Relaxed structures from a DFT study of a free-standing (111) film of 3 cation layers cut from monoclinic (P21/c) ZrO2; with 4 H2O taken up on each face per 49 Å² cell

They can include metastable forms, forms that only their symmetry keeps from distorting, and reference structures, such as a clean host or a free molecule. Many lattices were held, and may come from another functional. Learned potentials proposed many of the starting structures, and made any amorphous part.

A film (16 H, 32 O and 12 Zr atoms), relaxed in r2SCAN+rVV10:
60
Lattice="7.3283 0 0 -3.1496 6.743 0 0 0 24.8" pbc="T T F"
H 3.958 0.319 6.992
H 4.326 1.813 7.084
H 3.447 4.818 7.071
O 4.701 0.92 7.154
H 0.891 2.793 7.22
O 1.72 2.274 7.347
H 2.457 2.926 7.298
H -1.476 3.689 7.498
O 3.854 4.111 7.586
H -1.792 5.894 7.642
O -0.587 3.515 7.852
H -0.488 2.015 8.305
O -1.132 6.196 8.275
O 1.663 5.404 8.736
O -0.332 1.149 8.8
O 3.556 2.042 9.281
Zr 5.078 0.569 9.504
Zr 1.73 1.164 9.48
Zr 3.229 4.179 9.642
Zr -0.157 4.643 9.591
O 1.307 3.194 10.068
O 5.243 4.234 10.192
O 0.035 6.567 10.488
O 3.151 6.01 10.655
O 5.472 1.611 11.268
O 1.13 0.991 11.472
O 3.272 3.503 11.74
O -0.145 4.339 11.859
Zr 5.286 3.414 12.199
Zr 1.411 2.946 12.345
Zr 6.574 0.189 12.456
Zr -0.449 6.463 12.603
O -2.348 5.538 12.942
O 1.564 6.374 13.061
O -0.473 2.144 13.33
O 2.513 1.524 13.534
O 1.686 3.867 14.146
O 4.8 3.309 14.313
O -0.406 5.642 14.609
O 3.528 6.683 14.732
Zr -2.336 5.233 15.208
Zr 1.607 5.697 15.16
Zr 6.255 1.97 15.323
Zr 2.907 2.565 15.297
O 4.429 1.091 15.521
O 0.988 1.985 16.001
O 3.173 4.473 16.066
H 1.145 1.118 16.494
O -1.359 3.682 16.525
O -1.906 6.363 16.946
H -0.696 3.987 17.154
O 0.981 5.762 17.216
H -1.018 6.188 17.302
H 5.528 0.206 17.503
O 6.265 0.858 17.453
H 7.094 0.338 17.579
O 3.283 2.216 17.646
H 3.659 1.323 17.717
H 1.39 5.056 17.73
H 4.026 2.819 17.808

A film (16 H, 32 O and 12 Zr atoms), relaxed in r2SCAN+rVV10:
60
Lattice="7.3283 0 0 -3.1496 6.743 0 0 0 25.1" pbc="T T F"
H 3.935 0.331 6.999
H 4.316 1.821 7.103
H 3.434 4.791 7.076
O 4.684 0.924 7.166
H 0.872 2.778 7.237
H 2.438 2.907 7.313
O 1.699 2.257 7.365
H -1.494 3.677 7.514
O 3.835 4.086 7.597
H -1.808 5.887 7.652
O -0.604 3.505 7.867
H -0.508 2.007 8.322
O -1.153 6.185 8.292
O 1.645 5.392 8.748
O -0.353 1.14 8.817
O 3.534 2.029 9.3
Zr 5.058 0.557 9.516
Zr 1.709 1.151 9.5
Zr -0.176 4.631 9.607
Zr 3.207 4.167 9.653
O 1.286 3.182 10.085
O 5.223 4.215 10.203
O 0.016 6.551 10.504
O 3.135 6 10.666
O 5.443 1.588 11.288
O 1.112 0.976 11.494
O 3.248 3.501 11.751
O -0.169 4.322 11.88
Zr 5.26 3.395 12.205
Zr 1.394 2.932 12.367
Zr 6.546 0.164 12.476
Zr -0.47 6.447 12.626
O -2.377 5.518 12.963
O 1.545 6.347 13.089
O -0.491 2.12 13.342
O 2.525 1.517 13.537
O 1.663 3.845 14.174
O 4.76 3.268 14.312
O -0.443 5.661 14.628
O 3.502 6.661 14.788
Zr -2.361 5.191 15.219
Zr 1.577 5.667 15.206
Zr 6.237 1.965 15.325
Zr 2.888 2.531 15.318
O 4.429 1.057 15.611
O 0.994 1.922 15.983
O 3.165 4.438 16.102
H 1.13 1.044 16.467
O -1.289 3.681 16.501
H -0.49 4.163 16.866
O -2.032 6.323 16.991
O 0.688 5.282 17.087
H -1.179 6.121 17.407
H 7.081 0.349 17.594
O 6.339 1.021 17.612
H 4.019 1.571 17.666
O 3.321 2.249 17.674
H 1.344 4.977 17.723
H 3.769 3.097 17.811
H -0.618 1.765 18.101

A film (16 H, 32 O and 12 Zr atoms), relaxed in r2SCAN+rVV10:
60
Lattice="7.3283 0 0 -3.1496 6.743 0 0 0 24.9" pbc="T T F"
H 3.936 0.368 7.023
H 4.32 1.856 7.144
H 3.424 4.808 7.104
O 4.685 0.957 7.202
H 0.874 2.797 7.26
H 2.44 2.925 7.343
O 1.701 2.275 7.391
H -1.484 3.708 7.525
O 3.832 4.107 7.625
H -1.827 5.898 7.689
O -0.595 3.538 7.879
H -0.513 2.048 8.349
O -1.174 6.2 8.329
O -0.361 1.184 8.85
O 1.644 5.416 8.778
O 3.529 2.049 9.336
Zr 5.059 0.577 9.547
Zr 1.704 1.172 9.525
Zr -0.179 4.649 9.633
Zr 3.207 4.19 9.684
O 1.29 3.207 10.112
O 5.227 4.209 10.228
O 0.013 6.565 10.529
O 3.164 6.031 10.674
O 5.425 1.597 11.332
O 1.114 1.004 11.52
O 3.244 3.549 11.795
O -0.17 4.333 11.907
Zr 5.264 3.411 12.239
Zr 1.394 2.951 12.393
Zr 6.56 0.179 12.5
Zr -0.459 6.466 12.646
O -2.351 5.538 12.978
O 1.562 6.32 13.093
O -0.488 2.124 13.378
O 2.549 1.545 13.544
O 1.608 3.816 14.235
O 4.8 3.316 14.361
O -0.431 5.723 14.665
O 3.526 6.666 14.779
Zr 1.615 5.667 15.202
Zr 2.91 2.532 15.335
Zr -2.322 5.216 15.254
Zr 6.259 1.955 15.375
O 4.432 1.101 15.568
O 1.019 1.894 16.081
O 3.182 4.444 16.093
O -1.209 3.715 16.523
H 1.165 1.152 16.713
H -0.422 4.078 16.971
O -2.068 6.257 17.122
O 0.939 5.598 17.17
H 0.156 6.158 17.275
H 5.436 0.164 17.546
O 6.165 0.826 17.506
H 7 0.281 17.564
O 3.283 2.362 17.71
H 3.215 3.323 17.839
H 4.211 2.139 17.877
H -1.847 5.706 17.877
